Relaxed structures: F-43m CdSe(110) on Cmce LaOS(201)

4 cells of CdSe(110) on 2 of LaOS(201), with [001] along [010]; the film is strained by +2.6% and −3.0% in the plane and +0.8% along its normal. The learned potential PET-MAD placed the film on the substrate, for up to three pairs of terminations. DFT then relaxed up to 6 Å on each side of the interface, with the rest of the substrate held and the rest of the film rigid, and the same atoms of each slab alone.

The interface (44 Cd, 36 La, 36 O, 36 S and 44 Se atoms), relaxed in r2SCAN+rVV10:
196
Lattice="5.9275 0 0 0 17.7275 0 0 0 57.6" pbc="T T F"
S 4.667 0.843 7.21
S 1.704 9.707 7.21
O 1.775 4.88 7.306
O 4.739 13.743 7.306
La 0.291 3.347 7.707
La 3.255 12.211 7.707
S 0.141 0.544 8.734
S 3.104 9.408 8.734
La 2.875 5.381 9.092
La 5.839 14.245 9.092
O 4.566 3.624 9.329
O 1.602 12.488 9.329
O 1.632 3.463 9.594
O 4.596 12.326 9.594
La 3.195 1.593 9.759
La 0.231 10.457 9.759
S 0.786 7.49 9.971
S 3.75 16.353 9.971
S 5.17 6.521 11.045
S 2.207 15.385 11.045
La 0.094 3.405 11.371
La 3.058 12.268 11.371
O 1.579 1.47 11.602
O 4.543 10.333 11.602
O 4.525 1.612 11.69
O 1.561 10.475 11.69
La 2.972 8.54 11.957
La 0.008 17.403 11.957
S 2.227 5.52 12.173
S 5.191 14.384 12.173
S 3.703 4.492 13.283
S 0.739 13.356 13.283
La 2.964 1.43 13.518
La 0 10.293 13.518
O 1.45 8.43 13.834
O 4.413 8.43 13.834
O 1.45 17.293 13.834
O 4.413 17.293 13.834
La 0 6.566 14.15
La 2.964 15.429 14.15
S 0.739 3.503 14.384
S 3.703 12.367 14.384
S 5.188 2.513 15.486
S 2.224 11.377 15.486
La 2.964 8.315 15.721
La 0 17.178 15.721
O 1.514 6.451 16.037
O 4.478 6.451 16.037
O 1.514 15.315 16.037
O 4.478 15.315 16.037
La 2.964 4.587 16.353
La 0 13.451 16.353
S 2.224 1.524 16.587
S 5.188 10.388 16.587
S 3.703 0.535 17.69
S 0.739 9.399 17.69
La 0 6.336 17.924
La 2.964 15.2 17.924
O 1.45 4.472 18.24
O 4.413 4.472 18.24
O 1.45 13.336 18.24
O 4.413 13.336 18.24
La 0 2.608 18.556
La 2.964 11.472 18.556
S 3.703 8.409 18.791
S 0.739 17.273 18.791
S 2.224 7.42 19.893
S 5.188 16.284 19.893
La 2.964 4.357 20.127
La 0 13.221 20.127
O 1.514 2.494 20.443
O 4.478 2.494 20.443
O 1.514 11.357 20.443
O 4.478 11.357 20.443
La 2.964 0.629 20.76
La 0 9.493 20.76
S 5.188 6.431 20.994
S 2.224 15.295 20.994
S 0.761 5.44 22.064
S 3.638 14.285 22.18
La 5.906 2.385 22.344
La 3.024 11.24 22.34
O 1.39 0.486 22.619
O 4.466 9.376 22.583
O 4.362 0.478 22.673
O 1.499 9.412 22.697
La 2.987 7.502 22.951
La 5.82 16.342 22.956
S 3.692 4.476 23.138
S 0.741 13.245 23.303
S 2.235 3.45 24.245
S 5.115 12.29 24.395
La 2.844 0.445 24.503
La 0.013 9.262 24.505
O 4.622 7.348 24.635
O 1.318 16.343 24.809
O 1.658 7.241 24.953
O 4.232 16.197 24.992
La 0.086 5.474 25.103
La 2.543 14.434 25.332
S 4.976 2.481 25.427
S 3.274 10.301 25.781
S 0.652 1.488 26.31
La 3.357 7.362 26.671
La 5.694 16.481 26.722
O 0.897 14.664 26.893
O 5.222 6.128 27.073
S 4.832 9.889 27.151
Se 2.752 17.405 28.247
Se 2.486 4.467 28.283
Se 3.088 12.841 28.328
Cd 1.134 11.072 28.486
Cd 1.343 2.138 28.651
Cd 0.544 6.163 28.838
Se 1.836 8.571 28.96
Cd 1.714 14.913 28.963
Se 5.586 15.402 30.55
Se 5.449 2.144 30.562
Cd 3.769 4.303 30.578
Cd 3.892 8.876 30.572
Cd 4.047 17.627 30.568
Se 5.52 10.968 30.708
Cd 4.12 13.153 30.758
Se 5.112 6.528 30.984
Se 2.532 17.632 32.75
Cd 0.958 2.071 32.807
Se 2.412 4.266 32.847
Se 2.48 13.222 32.819
Cd 1.032 15.444 32.849
Cd 1.052 6.553 32.851
Se 2.49 8.761 32.87
Cd 1.06 10.952 32.879
Se 5.434 2.107 35.004
Cd 3.977 4.323 35.005
Se 5.434 6.539 35.004
Cd 3.977 8.755 35.005
Se 5.434 10.971 35.004
Cd 3.977 13.187 35.005
Se 5.434 15.403 35.004
Cd 3.977 17.619 35.005
Cd 1.013 2.107 37.182
Se 2.47 4.323 37.182
Cd 1.013 6.539 37.182
Se 2.47 8.755 37.182
Cd 1.013 10.971 37.182
Se 2.47 13.187 37.182
Cd 1.013 15.403 37.182
Se 2.47 17.619 37.182
Se 5.434 2.107 39.359
Cd 3.977 4.323 39.36
Se 5.434 6.539 39.359
Cd 3.977 8.755 39.36
Se 5.434 10.971 39.359
Cd 3.977 13.187 39.36
Se 5.434 15.403 39.359
Cd 3.977 17.619 39.36
Cd 1.013 2.107 41.538
Se 2.47 4.323 41.537
Cd 1.013 6.539 41.538
Se 2.47 8.755 41.537
Cd 1.013 10.971 41.538
Se 2.47 13.187 41.537
Cd 1.013 15.403 41.538
Se 2.47 17.619 41.537
Se 5.434 2.107 43.715
Cd 3.977 4.323 43.716
Se 5.434 6.539 43.715
Cd 3.977 8.755 43.716
Se 5.434 10.971 43.715
Cd 3.977 13.187 43.716
Se 5.434 15.403 43.715
Cd 3.977 17.619 43.716
Cd 1.049 2.116 45.843
Cd 1.049 6.548 45.843
Cd 1.049 10.98 45.843
Cd 1.049 15.412 45.843
Se 2.512 4.333 45.919
Se 2.512 8.765 45.919
Se 2.512 13.197 45.919
Se 2.512 17.629 45.919
Se 5.444 2.126 48.01
Se 5.444 6.558 48.01
Se 5.444 10.99 48.01
Se 5.444 15.422 48.01
Cd 3.985 4.342 48.168
Cd 3.985 8.774 48.168
Cd 3.985 13.206 48.168
Cd 3.985 17.638 48.168
Cd 1.486 2.128 49.711
Cd 1.486 6.56 49.711
Cd 1.486 10.992 49.711
Cd 1.486 15.424 49.711
Se 2.641 4.343 50.416
Se 2.641 8.775 50.416
Se 2.641 13.207 50.416
Se 2.641 17.639 50.416

The strained slab of F-43m CdSe(110) alone (44 Cd and 44 Se atoms), relaxed in r2SCAN+rVV10:
88
Lattice="5.9275 0 0 0 17.7275 0 0 0 35.84" pbc="T T F"
Se 2.638 4.347 6.867
Se 2.639 8.779 6.864
Se 2.637 13.208 6.864
Se 2.638 17.642 6.867
Cd 1.485 2.13 7.571
Cd 1.487 6.563 7.57
Cd 1.487 10.994 7.575
Cd 1.487 15.426 7.571
Cd 3.988 4.344 9.11
Cd 3.985 8.775 9.113
Cd 3.988 13.209 9.108
Cd 3.987 17.639 9.113
Se 5.446 2.128 9.272
Se 5.447 6.56 9.27
Se 5.444 10.992 9.274
Se 5.446 15.424 9.271
Cd 1.052 2.118 11.438
Se 2.513 4.334 11.357
Cd 1.05 6.547 11.437
Se 2.51 8.765 11.358
Cd 1.052 10.982 11.438
Se 2.513 13.198 11.356
Cd 1.051 15.412 11.438
Se 2.511 17.63 11.358
Se 5.433 2.108 13.564
Cd 3.976 4.324 13.565
Se 5.433 6.54 13.564
Cd 3.976 8.756 13.565
Se 5.433 10.972 13.564
Cd 3.976 13.188 13.565
Se 5.433 15.404 13.564
Cd 3.976 17.619 13.565
Cd 1.012 2.108 15.742
Se 2.469 4.324 15.742
Cd 1.012 6.54 15.742
Se 2.469 8.756 15.742
Cd 1.012 10.972 15.742
Se 2.469 13.188 15.742
Cd 1.012 15.403 15.742
Se 2.469 17.62 15.742
Se 5.433 2.108 17.919
Cd 3.976 4.324 17.92
Se 5.433 6.54 17.919
Cd 3.976 8.756 17.92
Se 5.433 10.972 17.919
Cd 3.976 13.188 17.92
Se 5.433 15.404 17.919
Cd 3.976 17.619 17.92
Cd 1.012 2.108 20.098
Se 2.469 4.324 20.097
Cd 1.012 6.54 20.098
Se 2.469 8.756 20.097
Cd 1.012 10.972 20.098
Se 2.469 13.188 20.097
Cd 1.012 15.403 20.098
Se 2.469 17.62 20.097
Se 5.433 2.108 22.275
Cd 3.976 4.324 22.276
Se 5.433 6.54 22.275
Cd 3.976 8.756 22.276
Se 5.433 10.972 22.275
Cd 3.976 13.188 22.276
Se 5.433 15.404 22.275
Cd 3.976 17.619 22.276
Cd 1.048 2.117 24.403
Cd 1.048 6.549 24.403
Cd 1.048 10.981 24.403
Cd 1.048 15.413 24.403
Se 2.51 4.334 24.479
Se 2.51 8.766 24.479
Se 2.51 13.198 24.479
Se 2.51 17.63 24.479
Se 5.442 2.127 26.57
Se 5.442 6.559 26.57
Se 5.442 10.991 26.57
Se 5.442 15.423 26.57
Cd 3.983 4.343 26.728
Cd 3.983 8.775 26.728
Cd 3.983 13.207 26.728
Cd 3.983 17.639 26.728
Cd 1.485 2.129 28.27
Cd 1.485 6.561 28.27
Cd 1.485 10.993 28.27
Cd 1.485 15.425 28.27
Se 2.639 4.344 28.976
Se 2.639 8.776 28.976
Se 2.639 13.208 28.976
Se 2.639 17.64 28.976
